Relaxed structures from a DFT study of RuF adsorbed on Ru(0001) precovered with 11.8 O per nm²

They can include metastable forms and reference structures, such as a clean host or a free molecule. Learned potentials proposed many of the starting structures, and made any amorphous part.

A slab (FO12Ru65, net moment 0.7 μB), relaxed in rev-vdW-DF2 with the first 32 atoms held:
78
Lattice="10.8425 0 0 -5.4212 9.3898 0 0 0 22.5" pbc="T T F"
Ru 0 1.565 6
Ru 2.711 1.565 6
Ru 5.421 1.565 6
Ru 8.132 1.565 6
Ru -1.355 3.912 6
Ru 1.355 3.912 6
Ru 4.066 3.912 6
Ru 6.777 3.912 6
Ru -2.711 6.26 6
Ru 0 6.26 6
Ru 2.711 6.26 6
Ru 5.421 6.26 6
Ru -4.066 8.607 6
Ru -1.355 8.607 6
Ru 1.355 8.607 6
Ru 4.066 8.607 6
Ru 1.355 0.783 8.138
Ru 4.066 0.783 8.138
Ru 6.777 0.783 8.138
Ru 9.487 0.783 8.138
Ru 0 3.13 8.138
Ru 2.711 3.13 8.138
Ru 5.421 3.13 8.138
Ru 8.132 3.13 8.138
Ru -1.355 5.477 8.138
Ru 1.355 5.477 8.138
Ru 4.066 5.477 8.138
Ru 6.777 5.477 8.138
Ru -2.711 7.825 8.138
Ru 0 7.825 8.138
Ru 2.711 7.825 8.138
Ru 5.421 7.825 8.138
Ru 5.41 1.572 10.248
Ru -1.336 3.888 10.227
Ru 2.704 6.249 10.248
Ru -4.079 8.636 10.228
Ru 0.022 1.584 10.265
Ru 2.702 1.554 10.274
Ru 8.125 1.571 10.282
Ru 1.335 3.914 10.272
Ru 4.08 3.92 10.306
Ru 6.763 3.9 10.255
Ru -2.711 6.264 10.3
Ru 0.004 6.254 10.285
Ru 5.406 6.265 10.255
Ru -1.363 8.616 10.287
Ru 1.368 8.619 10.252
Ru 4.065 8.603 10.28
Ru 6.859 0.728 12.42
Ru 9.396 0.73 12.422
Ru 4.084 0.759 12.402
Ru 8.133 3.167 12.391
Ru 1.342 5.503 12.399
Ru 6.771 5.476 12.418
Ru -1.353 5.551 12.434
Ru -2.647 7.79 12.442
Ru -0.026 7.812 12.4
Ru 5.451 7.811 12.393
Ru 2.702 7.93 12.412
Ru 1.356 0.767 12.47
Ru -0.012 3.143 12.471
Ru 2.709 3.133 12.487
Ru 5.455 3.104 12.486
Ru 4.061 5.521 12.487
O 5.486 1.439 13.649
O -0.1 1.509 13.646
O -1.385 3.97 13.635
O 2.634 6.381 13.64
O -4.033 8.555 13.636
O 2.751 1.506 13.678
O 4.078 3.92 13.675
O 6.836 3.915 13.677
O 1.326 3.978 13.683
O 5.45 6.313 13.677
O 2.707 9.389 13.817
O 0.072 7.872 14.425
Ru -1.452 6.981 14.509
F -2.66 6.275 15.714

A slab (FO12Ru65), relaxed in rev-vdW-DF2 with the first 32 atoms held:
78
Lattice="10.8425 0 0 -5.4212 9.3898 0 0 0 22.5" pbc="T T F"
Ru 0 1.565 6
Ru 2.711 1.565 6
Ru 5.421 1.565 6
Ru 8.132 1.565 6
Ru -1.355 3.912 6
Ru 1.355 3.912 6
Ru 4.066 3.912 6
Ru 6.777 3.912 6
Ru -2.711 6.26 6
Ru 0 6.26 6
Ru 2.711 6.26 6
Ru 5.421 6.26 6
Ru -4.066 8.607 6
Ru -1.355 8.607 6
Ru 1.355 8.607 6
Ru 4.066 8.607 6
Ru 1.355 0.783 8.138
Ru 4.066 0.783 8.138
Ru 6.777 0.783 8.138
Ru 9.487 0.783 8.138
Ru 0 3.13 8.138
Ru 2.711 3.13 8.138
Ru 5.421 3.13 8.138
Ru 8.132 3.13 8.138
Ru -1.355 5.477 8.138
Ru 1.355 5.477 8.138
Ru 4.066 5.477 8.138
Ru 6.777 5.477 8.138
Ru -2.711 7.825 8.138
Ru 0 7.825 8.138
Ru 2.711 7.825 8.138
Ru 5.421 7.825 8.138
Ru 6.761 3.909 10.248
Ru -4.067 8.633 10.246
Ru 4.046 8.616 10.23
Ru 0.009 1.568 10.266
Ru 2.705 1.583 10.269
Ru 5.415 1.575 10.271
Ru 8.148 1.584 10.265
Ru -1.353 3.926 10.267
Ru 1.356 3.92 10.291
Ru 4.068 3.905 10.264
Ru -2.696 6.249 10.253
Ru -0.005 6.252 10.269
Ru 2.701 6.268 10.258
Ru 5.414 6.267 10.32
Ru -1.362 8.62 10.297
Ru 1.36 8.591 10.258
Ru 6.85 0.753 12.332
Ru 9.456 0.794 12.414
Ru 8.138 3.119 12.423
Ru 4.11 5.487 12.411
Ru 6.751 5.494 12.419
Ru -2.751 7.812 12.369
Ru 5.412 7.812 12.417
Ru 0.006 7.938 12.449
Ru 2.722 7.873 12.397
Ru 4.087 0.733 12.481
Ru 1.375 0.778 12.487
Ru -0.021 3.124 12.48
Ru 2.735 3.138 12.5
Ru 5.446 3.132 12.479
Ru -1.35 5.511 12.49
Ru 1.355 5.525 12.473
O 2.764 6.329 13.637
O 2.763 1.547 13.702
O -0.057 1.55 13.676
O -1.389 3.889 13.682
O 1.349 3.937 13.675
O 6.795 3.918 13.677
O 4.124 3.959 13.699
O -2.751 6.308 13.659
O 0.012 6.393 13.671
O -4.057 8.555 13.663
O 4.026 8.631 13.664
O -0.589 9.133 14.07
Ru 5.891 1.272 14.373
F 6.841 1.712 15.905

A slab (FO12Ru65), relaxed in rev-vdW-DF2 with the first 32 atoms held:
78
Lattice="10.8425 0 0 -5.4212 9.3898 0 0 0 22.5" pbc="T T F"
Ru 0 1.565 6
Ru 2.711 1.565 6
Ru 5.421 1.565 6
Ru 8.132 1.565 6
Ru -1.355 3.912 6
Ru 1.355 3.912 6
Ru 4.066 3.912 6
Ru 6.777 3.912 6
Ru -2.711 6.26 6
Ru 0 6.26 6
Ru 2.711 6.26 6
Ru 5.421 6.26 6
Ru -4.066 8.607 6
Ru -1.355 8.607 6
Ru 1.355 8.607 6
Ru 4.066 8.607 6
Ru 1.355 0.783 8.138
Ru 4.066 0.783 8.138
Ru 6.777 0.783 8.138
Ru 9.487 0.783 8.138
Ru 0 3.13 8.138
Ru 2.711 3.13 8.138
Ru 5.421 3.13 8.138
Ru 8.132 3.13 8.138
Ru -1.355 5.477 8.138
Ru 1.355 5.477 8.138
Ru 4.066 5.477 8.138
Ru 6.777 5.477 8.138
Ru -2.711 7.825 8.138
Ru 0 7.825 8.138
Ru 2.711 7.825 8.138
Ru 5.421 7.825 8.138
Ru 5.447 6.25 10.25
Ru 2.679 6.254 10.25
Ru -0.013 1.574 10.282
Ru 2.705 1.572 10.252
Ru 5.42 1.567 10.259
Ru 8.135 1.573 10.283
Ru -1.357 3.902 10.285
Ru 1.331 3.929 10.257
Ru 4.065 3.918 10.264
Ru 6.795 3.928 10.259
Ru -2.724 6.249 10.263
Ru -0.002 6.244 10.281
Ru -4.056 8.599 10.289
Ru -1.359 8.598 10.258
Ru 1.334 8.613 10.298
Ru 4.063 8.627 10.255
Ru 1.381 0.729 12.376
Ru 4.024 0.914 12.398
Ru 2.787 3.108 12.41
Ru 5.33 3.1 12.401
Ru 4.072 5.485 12.408
Ru 2.716 7.817 12.388
Ru 5.449 7.826 12.416
Ru -2.729 7.898 12.402
Ru 6.689 0.71 12.466
Ru 9.476 0.761 12.468
Ru 0.022 3.121 12.495
Ru 8.099 3.1 12.486
Ru -1.363 5.473 12.493
Ru 1.383 5.482 12.468
Ru 6.757 5.496 12.462
Ru 0.026 7.864 12.467
O 0.111 1.475 13.65
O 6.671 3.873 13.639
O 4.071 8.583 13.644
O 8.042 1.499 13.665
O -1.375 3.886 13.706
O 1.453 3.871 13.655
O 0.004 6.293 13.674
O 2.737 6.274 13.655
O 5.408 6.27 13.666
O -2.726 6.372 13.661
O 4.076 2.385 13.798
O 0.437 9.006 14.086
Ru -1.437 8.918 14.39
F -2.742 9.051 15.699
